Relaxed structures from a DFT study of Sn on Ge's site at the perfect screw dislocation in Ge (Fd-3m)

They can include metastable forms and reference structures, such as a clean host or a free molecule. Learned potentials proposed many of the starting structures, and made any amorphous part.

The defect in the dipole's cell (Ge575Sn), relaxed in r2SCAN:
576
Lattice="21.2816 -19.7002 2.0054 20.7081 19.7002 -2.014 0 0 16.0607" pbc="T T T"
Ge 30.174 10.254 -1.006
Ge 27.839 9.485 -0.777
Ge 13.868 6.904 -0.657
Ge 13.874 9.362 -0.722
Ge 25.514 6.219 -0.576
Ge 16.19 10.207 -0.582
Ge 23.175 10.291 -0.568
Ge 25.488 13.592 -0.607
Ge 18.554 6.14 -0.487
Ge 20.868 6.985 -0.478
Ge 20.858 9.445 -0.523
Ge 16.189 12.667 -0.548
Ge 23.166 12.752 -0.515
Ge 18.503 13.509 -0.471
Ge 18.586 3.682 -0.342
Ge 18.479 15.968 -0.335
Ge 20.784 16.824 -0.313
Ge 20.721 19.279 -0.056
Ge 14.187 -0.474 0.05
Ge 16.444 0.38 -0.032
Ge 40.817 0.407 0.002
Ge 5.839 0.473 0.085
Ge 30.089 0.546 0.278
Ge 25.75 -3.66 0.414
Ge 14.114 -2.938 0.374
Ge 5.716 2.921 0.374
Ge 36.076 3.623 0.397
Ge 28.08 -2.836 0.545
Ge 33.763 2.755 0.518
Ge 8.048 3.671 0.63
Ge 11.827 -6.295 0.747
Ge 11.835 -3.875 0.668
Ge 8.047 6.15 0.734
Ge 30.467 -6.976 0.875
Ge 31.363 6.987 0.875
Ge 10.362 9.418 1.014
Ge 31.366 9.444 0.95
Ge 9.473 -6.985 1.083
Ge 10.362 6.951 1.093
Ge 32.78 -6.169 1.231
Ge 29.013 6.306 1.212
Ge 12.699 10.193 1.239
Ge 32.78 -3.69 1.333
Ge 29.013 3.894 1.287
Ge 26.677 10.292 1.284
Ge 26.675 12.76 1.347
Ge 7.064 -2.774 1.439
Ge 12.753 2.798 1.406
Ge 15.052 6.108 1.4
Ge 17.363 9.403 1.443
Ge 24.349 9.478 1.422
Ge 15.015 13.483 1.448
Ge 22.041 6.171 1.537
Ge 17.372 6.943 1.493
Ge 24.355 7.02 1.455
Ge 19.68 10.245 1.485
Ge 19.67 12.704 1.53
Ge 21.983 13.549 1.518
Ge 4.75 -3.64 1.562
Ge 35.113 -2.939 1.589
Ge 26.714 3.052 1.567
Ge 15.071 3.646 1.552
Ge 10.753 -0.567 1.673
Ge 19.758 2.858 1.702
Ge 22.063 3.711 1.677
Ge 21.951 16.006 1.663
Ge 34.998 -0.491 1.875
Sn 26.615 0.457 1.933
Ge 17.535 -0.453 2.038
Ge 24.23 -0.455 2.001
Ge 2.294 0.44 1.988
Ge 12.969 0.37 1.965
Ge 19.835 0.403 1.984
Ge 37.313 0.375 1.983
Ge 6.974 -0.339 2.116
Ge 20.042 -16.839 2.273
Ge 22.347 -15.983 2.297
Ge 22.215 -3.725 2.308
Ge 17.593 -2.91 2.28
Ge 22.322 -13.525 2.434
Ge 19.944 -7.013 2.441
Ge 15.286 -3.754 2.384
Ge 24.515 -2.879 2.355
Ge 37.259 2.824 2.354
Ge 4.545 3.741 2.388
Ge 17.656 -12.769 2.476
Ge 24.637 -12.684 2.512
Ge 17.644 -10.309 2.528
Ge 24.635 -10.224 2.547
Ge 19.961 -9.469 2.485
Ge 15.302 -6.21 2.524
Ge 22.256 -6.176 2.454
Ge 15.336 -13.61 2.567
Ge 26.957 -6.921 2.624
Ge 10.624 -2.892 2.614
Ge 12.991 -9.49 2.735
Ge 26.952 -9.38 2.688
Ge 12.99 -7.042 2.741
Ge 29.318 -3.655 2.698
Ge 32.548 3.636 2.656
Ge 29.297 -6.129 2.816
Ge 9.201 3.007 2.764
Ge 32.545 6.108 2.8
Ge 30.117 0.587 2.944
Ge 9.103 0.597 3.048
Ge 30.176 10.269 3.017
Ge 33.984 -7.054 3.237
Ge 8.299 -6.129 3.162
Ge 30.194 3.002 3.212
Ge 11.551 6.113 3.172
Ge 8.315 -3.654 3.283
Ge 11.553 3.642 3.316
Ge 27.844 7.026 3.286
Ge 13.866 9.399 3.301
Ge 27.845 9.485 3.273
Ge 31.63 -2.893 3.364
Ge 13.874 6.933 3.365
Ge 16.191 10.215 3.434
Ge 23.171 10.282 3.446
Ge 25.484 13.579 3.395
Ge 18.547 6.131 3.526
Ge 25.513 6.228 3.472
Ge 20.862 6.978 3.533
Ge 20.854 9.438 3.49
Ge 16.183 12.674 3.468
Ge 23.165 12.741 3.497
Ge 18.497 13.517 3.546
Ge 36.286 -3.758 3.593
Ge 3.546 -2.836 3.631
Ge 16.262 2.818 3.619
Ge 25.535 3.777 3.594
Ge 38.593 -2.912 3.695
Ge 23.237 2.894 3.704
Ge 18.574 3.671 3.67
Ge 18.473 15.977 3.685
Ge 20.778 16.828 3.708
Ge 38.541 -0.454 3.936
Ge 3.38 -0.392 3.985
Ge 20.973 -0.422 4.04
Ge 28.047 -0.395 3.972
Ge 16.304 0.371 3.99
Ge 23.248 0.438 4.014
Ge 33.99 0.372 4.012
Ge 40.841 0.403 3.989
Ge 20.697 19.282 3.988
Ge 13.986 -0.49 4.1
Ge 5.638 0.46 4.067
Ge 23.523 -16.807 4.276
Ge 18.864 -16.027 4.318
Ge 18.759 -3.734 4.307
Ge 21.064 -2.879 4.284
Ge 31.78 -0.57 4.302
Ge 18.786 -6.193 4.443
Ge 25.744 -3.645 4.432
Ge 14.111 -2.939 4.389
Ge 5.713 2.923 4.391
Ge 36.07 3.645 4.427
Ge 18.834 -13.567 4.462
Ge 25.809 -13.502 4.522
Ge 21.15 -12.722 4.453
Ge 21.14 -10.261 4.496
Ge 23.46 -9.42 4.539
Ge 16.473 -7.032 4.519
Ge 23.451 -6.959 4.487
Ge 14.166 -12.79 4.624
Ge 16.478 -9.491 4.553
Ge 25.772 -6.113 4.585
Ge 11.778 -3.688 4.644
Ge 28.079 -2.818 4.573
Ge 33.752 2.799 4.569
Ge 28.13 -12.687 4.697
Ge 14.164 -10.333 4.692
Ge 28.131 -10.23 4.712
Ge 11.781 -6.166 4.749
Ge 7.992 3.86 4.686
Ge 8.002 6.279 4.765
Ge 30.469 -6.988 4.897
Ge 31.357 6.949 4.878
Ge 30.46 -9.448 4.968
Ge 10.366 9.427 5.029
Ge 31.356 9.416 4.959
Ge 9.466 -6.965 5.11
Ge 10.358 6.966 5.101
Ge 32.824 -6.299 5.232
Ge 29.041 6.151 5.24
Ge 32.837 -3.879 5.31
Ge 29.044 3.671 5.345
Ge 12.695 10.211 5.285
Ge 26.658 10.319 5.3
Ge 7.075 -2.816 5.42
Ge 15.051 6.091 5.413
Ge 24.34 9.486 5.445
Ge 26.657 12.774 5.367
Ge 12.764 2.759 5.453
Ge 17.37 6.937 5.509
Ge 24.34 7.03 5.482
Ge 17.364 9.4 5.457
Ge 19.683 10.243 5.498
Ge 19.675 12.704 5.541
Ge 15.017 13.485 5.473
Ge 21.99 13.552 5.53
Ge 4.756 -3.661 5.563
Ge 35.115 -2.94 5.603
Ge 26.712 2.921 5.595
Ge 15.079 3.623 5.571
Ge 22.031 6.174 5.552
Ge 9.071 0.551 5.688
Ge 19.751 2.859 5.714
Ge 22.059 3.714 5.687
Ge 21.962 16.012 5.674
Ge 35.197 -0.477 5.929
Ge 26.839 0.471 5.919
Ge 17.518 -0.458 6.009
Ge 6.856 -0.388 5.979
Ge 24.515 -0.393 6.005
Ge 19.795 0.404 5.984
Ge 37.452 0.376 6.009
Ge 12.851 0.324 6.129
Ge 2.29 0.437 6.056
Ge 20.049 -16.844 6.284
Ge 22.354 -15.994 6.308
Ge 22.245 -3.69 6.326
Ge 17.582 -2.913 6.287
Ge 22.328 -13.534 6.447
Ge 15.278 -3.763 6.403
Ge 24.558 -2.839 6.381
Ge 37.28 2.82 6.359
Ge 4.542 3.74 6.401
Ge 17.659 -12.755 6.495
Ge 24.643 -12.692 6.527
Ge 17.651 -10.296 6.546
Ge 19.969 -9.454 6.504
Ge 19.959 -6.995 6.461
Ge 15.298 -6.22 6.531
Ge 22.275 -6.15 6.47
Ge 15.341 -13.595 6.595
Ge 24.633 -10.234 6.562
Ge 26.95 -6.955 6.633
Ge 9.202 2.874 6.631
Ge 12.978 -9.498 6.718
Ge 26.959 -9.421 6.697
Ge 12.977 -7.038 6.705
Ge 29.281 -3.684 6.698
Ge 32.509 3.636 6.706
Ge 29.278 -6.148 6.834
Ge 10.626 -3.021 6.778
Ge 32.524 6.111 6.826
Ge 31.724 -0.618 6.942
Ge 30.172 10.25 7.025
Ge 10.723 -0.612 7.062
Ge 8.278 -6.125 7.189
Ge 31.629 -3.029 7.233
Ge 11.531 6.107 7.178
Ge 27.834 7.029 7.248
Ge 33.978 -7.032 7.305
Ge 8.275 -3.656 7.332
Ge 11.512 3.634 7.299
Ge 13.874 9.362 7.308
Ge 27.837 9.48 7.255
Ge 30.198 2.873 7.374
Ge 13.868 6.904 7.372
Ge 16.19 10.207 7.448
Ge 25.487 13.593 7.424
Ge 18.553 6.14 7.544
Ge 25.521 6.196 7.466
Ge 20.857 9.445 7.509
Ge 23.172 10.295 7.467
Ge 16.189 12.667 7.482
Ge 23.165 12.755 7.518
Ge 36.282 -3.758 7.606
Ge 3.568 -2.84 7.637
Ge 16.28 2.826 7.646
Ge 25.535 3.737 7.602
Ge 20.867 6.985 7.554
Ge 18.504 13.509 7.559
Ge 38.586 -2.909 7.722
Ge 23.227 2.892 7.712
Ge 18.586 3.683 7.69
Ge 18.48 15.967 7.695
Ge 20.785 16.825 7.717
Ge 33.852 0.321 7.876
Ge 38.538 -0.456 8.005
Ge 3.522 -0.391 8.007
Ge 20.977 -0.422 8.012
Ge 27.85 -0.39 8.043
Ge 16.438 0.38 8.004
Ge 23.279 0.434 7.955
Ge 40.818 0.406 8.034
Ge 20.723 19.28 7.974
Ge 14.183 -0.475 8.084
Ge 5.839 0.472 8.115
Ge 23.516 -16.805 8.303
Ge 18.875 -16.021 8.328
Ge 18.753 -3.727 8.317
Ge 21.06 -2.876 8.293
Ge 30.07 0.547 8.314
Ge 25.752 -3.666 8.447
Ge 14.112 -2.939 8.405
Ge 5.716 2.92 8.405
Ge 36.075 3.623 8.428
Ge 18.842 -13.563 8.473
Ge 25.811 -13.502 8.547
Ge 21.155 -12.72 8.463
Ge 21.144 -10.262 8.509
Ge 16.465 -7.031 8.536
Ge 23.452 -6.961 8.503
Ge 18.78 -6.187 8.456
Ge 14.148 -12.776 8.643
Ge 16.473 -9.49 8.569
Ge 23.461 -9.42 8.552
Ge 25.773 -6.128 8.598
Ge 28.072 -2.821 8.595
Ge 33.76 2.756 8.551
Ge 14.145 -10.308 8.705
Ge 11.834 -3.877 8.699
Ge 8.048 3.67 8.661
Ge 28.124 -12.667 8.765
Ge 28.128 -10.214 8.759
Ge 11.825 -6.297 8.777
Ge 8.047 6.149 8.765
Ge 30.467 -6.98 8.91
Ge 31.35 6.969 8.906
Ge 30.466 -9.446 8.987
Ge 10.364 9.412 9.043
Ge 31.358 9.43 8.98
Ge 9.472 -6.988 9.114
Ge 10.363 6.947 9.123
Ge 28.996 6.277 9.242
Ge 32.78 -6.171 9.263
Ge 28.987 3.856 9.32
Ge 12.699 10.191 9.269
Ge 26.676 10.29 9.315
Ge 32.779 -3.691 9.366
Ge 12.752 2.798 9.436
Ge 15.05 6.108 9.43
Ge 26.674 12.759 9.377
Ge 7.064 -2.774 9.47
Ge 17.37 6.944 9.524
Ge 24.357 7.014 9.485
Ge 17.362 9.403 9.473
Ge 24.349 9.474 9.452
Ge 19.679 10.246 9.516
Ge 15.016 13.483 9.478
Ge 21.981 13.553 9.549
Ge 4.75 -3.639 9.593
Ge 35.112 -2.939 9.62
Ge 26.706 2.921 9.613
Ge 15.07 3.646 9.582
Ge 22.042 6.169 9.568
Ge 19.669 12.704 9.561
Ge 10.749 -0.568 9.703
Ge 19.76 2.858 9.733
Ge 22.067 3.708 9.707
Ge 21.95 16.009 9.694
Ge 34.99 -0.489 9.906
Ge 26.63 0.456 9.945
Ge 24.372 -0.398 10.027
Ge 2.295 0.44 10.018
Ge 12.963 0.37 9.995
Ge 19.839 0.403 10.014
Ge 37.308 0.375 10.014
Ge 17.538 -0.454 10.068
Ge 6.973 -0.339 10.147
Ge 20.042 -16.839 10.304
Ge 22.347 -15.983 10.327
Ge 22.235 -3.699 10.337
Ge 17.592 -2.911 10.311
Ge 15.285 -3.756 10.415
Ge 24.541 -2.845 10.383
Ge 37.259 2.824 10.384
Ge 4.546 3.741 10.418
Ge 22.322 -13.525 10.464
Ge 17.657 -12.766 10.506
Ge 24.637 -12.685 10.542
Ge 19.966 -9.461 10.515
Ge 19.954 -7.001 10.471
Ge 22.269 -6.157 10.483
Ge 15.336 -13.608 10.597
Ge 17.648 -10.304 10.559
Ge 24.635 -10.224 10.577
Ge 15.3 -6.213 10.554
Ge 10.623 -2.893 10.644
Ge 26.952 -9.382 10.719
Ge 26.957 -6.924 10.655
Ge 29.313 -3.657 10.729
Ge 32.548 3.639 10.688
Ge 12.984 -9.498 10.765
Ge 12.987 -7.048 10.771
Ge 29.297 -6.131 10.849
Ge 9.201 3.007 10.795
Ge 32.545 6.108 10.831
Ge 30.103 0.592 10.956
Ge 30.175 10.265 11.046
Ge 9.101 0.597 11.079
Ge 8.298 -6.13 11.193
Ge 30.197 3.002 11.241
Ge 11.551 6.112 11.203
Ge 33.985 -7.055 11.268
Ge 8.314 -3.656 11.313
Ge 11.553 3.642 11.347
Ge 27.844 7.02 11.314
Ge 13.866 9.398 11.331
Ge 27.844 9.48 11.301
Ge 31.624 -2.894 11.394
Ge 13.873 6.933 11.396
Ge 25.484 13.58 11.425
Ge 25.522 6.204 11.49
Ge 20.854 9.437 11.519
Ge 16.191 10.215 11.465
Ge 23.17 10.285 11.473
Ge 16.183 12.674 11.498
Ge 23.164 12.743 11.525
Ge 36.286 -3.759 11.622
Ge 16.261 2.818 11.648
Ge 25.54 3.745 11.616
Ge 18.545 6.132 11.555
Ge 20.862 6.977 11.563
Ge 18.497 13.517 11.576
Ge 38.593 -2.912 11.725
Ge 3.546 -2.835 11.662
Ge 23.236 2.894 11.738
Ge 18.573 3.672 11.699
Ge 18.473 15.977 11.715
Ge 20.777 16.83 11.738
Ge 27.973 -0.346 11.879
Ge 38.542 -0.453 11.963
Ge 3.381 -0.391 12.016
Ge 16.299 0.371 12.016
Ge 23.285 0.439 12.024
Ge 33.972 0.371 12.041
Ge 40.842 0.404 12.018
Ge 20.697 19.283 12.018
Ge 13.982 -0.491 12.128
Ge 21.001 -0.421 12.054
Ge 5.638 0.46 12.098
Ge 23.523 -16.807 12.306
Ge 18.864 -16.027 12.347
Ge 18.762 -3.732 12.335
Ge 21.068 -2.877 12.312
Ge 31.758 -0.57 12.332
Ge 14.109 -2.939 12.418
Ge 5.713 2.923 12.422
Ge 18.834 -13.567 12.491
Ge 21.151 -12.72 12.482
Ge 21.141 -10.26 12.525
Ge 16.474 -7.03 12.549
Ge 23.454 -6.955 12.517
Ge 18.789 -6.19 12.472
Ge 25.744 -3.643 12.457
Ge 36.069 3.645 12.457
Ge 25.809 -13.503 12.552
Ge 16.479 -9.49 12.582
Ge 23.461 -9.417 12.569
Ge 25.774 -6.11 12.615
Ge 28.062 -2.781 12.576
Ge 33.751 2.8 12.6
Ge 14.166 -12.789 12.654
Ge 28.13 -12.688 12.727
Ge 14.164 -10.333 12.722
Ge 28.131 -10.231 12.742
Ge 11.777 -3.689 12.674
Ge 7.992 3.86 12.717
Ge 11.78 -6.168 12.778
Ge 8.002 6.279 12.796
Ge 30.473 -6.997 12.922
Ge 31.358 6.951 12.91
Ge 30.462 -9.455 12.996
Ge 31.356 9.418 12.989
Ge 9.465 -6.968 13.14
Ge 10.358 6.966 13.133
Ge 10.367 9.426 13.06
Ge 32.825 -6.299 13.261
Ge 32.835 -3.879 13.339
Ge 29.043 6.153 13.271
Ge 12.695 10.211 13.315
Ge 26.659 10.318 13.327
Ge 29.046 3.674 13.374
Ge 15.051 6.091 13.443
Ge 26.658 12.774 13.396
Ge 7.075 -2.816 13.45
Ge 12.764 2.76 13.484
Ge 17.37 6.937 13.54
Ge 24.342 7.028 13.494
Ge 17.364 9.4 13.487
Ge 24.341 9.484 13.464
Ge 19.683 10.243 13.528
Ge 15.017 13.485 13.503
Ge 4.756 -3.66 13.594
Ge 35.115 -2.94 13.631
Ge 26.713 2.924 13.629
Ge 15.08 3.624 13.601
Ge 22.033 6.174 13.581
Ge 19.674 12.704 13.571
Ge 21.99 13.553 13.56
Ge 9.071 0.551 13.72
Ge 19.749 2.86 13.742
Ge 22.057 3.714 13.718
Ge 21.962 16.013 13.704
Ge 26.837 0.471 13.895
Ge 17.52 -0.458 14.027
Ge 35.197 -0.476 13.95
Ge 6.856 -0.387 14.01
Ge 24.514 -0.392 14.036
Ge 19.798 0.403 13.992
Ge 37.453 0.376 14.033
Ge 2.289 0.438 14.087
Ge 12.852 0.325 14.159
Ge 20.049 -16.843 14.313
Ge 22.354 -15.993 14.337
Ge 17.582 -2.912 14.314
Ge 15.279 -3.762 14.432
Ge 22.245 -3.689 14.356
Ge 24.558 -2.838 14.407
Ge 37.281 2.82 14.388
Ge 4.542 3.741 14.432
Ge 22.328 -13.534 14.477
Ge 17.659 -12.755 14.525
Ge 19.969 -9.454 14.534
Ge 19.96 -6.995 14.491
Ge 22.276 -6.149 14.501
Ge 15.341 -13.595 14.625
Ge 24.643 -12.692 14.557
Ge 17.651 -10.295 14.576
Ge 24.634 -10.233 14.591
Ge 15.299 -6.219 14.56
Ge 12.979 -9.497 14.748
Ge 26.959 -9.419 14.726
Ge 12.977 -7.037 14.735
Ge 26.952 -6.953 14.663
Ge 29.28 -3.685 14.703
Ge 9.202 2.874 14.662
Ge 32.511 3.639 14.737
Ge 10.626 -3.021 14.808
Ge 29.282 -6.15 14.851
Ge 32.527 6.116 14.857
Ge 31.742 -0.614 14.972
Ge 10.724 -0.612 15.093
Ge 8.278 -6.125 15.218
Ge 11.53 6.108 15.21
Ge 33.978 -7.032 15.334
Ge 31.626 -3.024 15.261
Ge 11.512 3.635 15.33
Ge 27.836 7.035 15.277
Ge 8.276 -3.656 15.362
Ge 30.202 2.878 15.404
Ge 36.282 -3.758 15.635
Ge 25.523 3.771 15.615
Ge 3.567 -2.839 15.667
Ge 16.28 2.826 15.675
Ge 23.225 2.894 15.745
Ge 38.586 -2.909 15.751
Ge 33.867 0.32 15.904
Ge 38.537 -0.456 16.032
Ge 3.521 -0.391 16.037
Ge 20.951 -0.424 16.028
Ge 27.912 -0.429 15.962
Ge 23.245 0.43 15.97
Ge 23.516 -16.804 16.333
Ge 18.75 -3.729 16.346
Ge 21.056 -2.879 16.322
Ge 18.876 -16.021 16.357
Ge 18.842 -13.564 16.503
Ge 21.155 -12.72 16.493
Ge 21.144 -10.262 16.539
Ge 23.451 -6.962 16.533
Ge 18.778 -6.189 16.486
Ge 25.811 -13.501 16.577
Ge 16.473 -9.49 16.599
Ge 23.461 -9.421 16.582
Ge 16.463 -7.031 16.565
Ge 25.773 -6.124 16.628
Ge 14.151 -12.775 16.673
Ge 14.146 -10.306 16.735
Ge 28.124 -12.665 16.795
Ge 28.128 -10.212 16.789
Ge 30.466 -9.442 17.016
